Relaxed structures: Pm-3m YMg(110) on Pm-3m HoMg(110)

2 cells of YMg(110) on 2 of HoMg(110), with [1-1-1] along [1-11]; the film is strained by −1.0% and −1.0% in the plane and +0.5% along its normal. The learned potential PET-MAD placed the film on the substrate, for up to three pairs of terminations. DFT then relaxed up to 6 Å on each side of the interface, with the rest of the substrate held and the rest of the film rigid, and the same atoms of each slab alone.

The interface (10 Ho, 20 Mg and 10 Y atoms), relaxed in r2SCAN+rVV10:
40
Lattice="3.7637 5.3226 0 -3.7637 5.3226 0 0 0 38.4" pbc="T T F"
Mg -1.883 7.974 7.076
Mg 1.88 7.974 7.076
Ho -0.001 5.312 7.232
Ho -0.001 10.634 7.232
Ho -0.005 2.66 9.758
Mg -1.882 5.323 9.844
Mg 1.882 5.323 9.844
Ho -0.005 7.982 9.758
Ho 0 0 12.487
Mg -1.882 2.661 12.487
Mg 1.882 2.661 12.487
Ho 0 5.323 12.487
Ho 0 2.653 15.175
Mg -1.878 5.316 15.164
Mg 1.879 5.316 15.165
Ho 0 7.979 15.176
Mg -1.878 2.655 17.836
Ho 0 5.319 17.822
Mg -1.884 7.979 17.834
Ho 0.002 10.637 17.82
Y 0.003 2.657 20.531
Mg -1.883 5.315 20.51
Mg 1.886 5.317 20.509
Y 0 7.976 20.53
Y 0.002 5.316 23.206
Mg -1.879 7.978 23.223
Mg 1.882 7.979 23.221
Y 0.001 10.64 23.208
Y 0.002 2.657 25.933
Mg -1.88 5.318 25.933
Mg 1.884 5.318 25.933
Y 0.002 7.979 25.933
Mg -1.88 7.979 28.573
Mg 1.884 7.979 28.573
Y -0.002 5.316 28.661
Y -0.002 10.639 28.661
Y 0.001 2.646 31.187
Y 0.001 7.969 31.187
Mg -1.881 5.308 31.343
Mg 1.882 5.308 31.343

The strained slab of Pm-3m YMg(110) alone (10 Mg and 10 Y atoms), relaxed in r2SCAN+rVV10:
20
Lattice="3.7637 5.3226 0 -3.7637 5.3226 0 0 0 24" pbc="T T F"
Mg -1.881 5.31 6.588
Mg 1.883 5.31 6.588
Y 0.001 2.647 6.749
Y 0.001 7.97 6.749
Y -0.001 5.318 9.27
Y -0.001 10.64 9.27
Mg -1.879 2.658 9.364
Mg -1.879 7.98 9.364
Y 0.003 2.658 12.002
Mg -1.879 5.319 12.002
Mg 1.885 5.319 12.002
Y 0.003 7.981 12.002
Mg -1.879 2.657 14.642
Mg -1.879 7.98 14.642
Y -0.002 5.318 14.73
Y -0.002 10.64 14.73
Y 0.002 2.647 17.256
Y 0.002 7.97 17.256
Mg -1.881 5.309 17.412
Mg 1.883 5.309 17.412
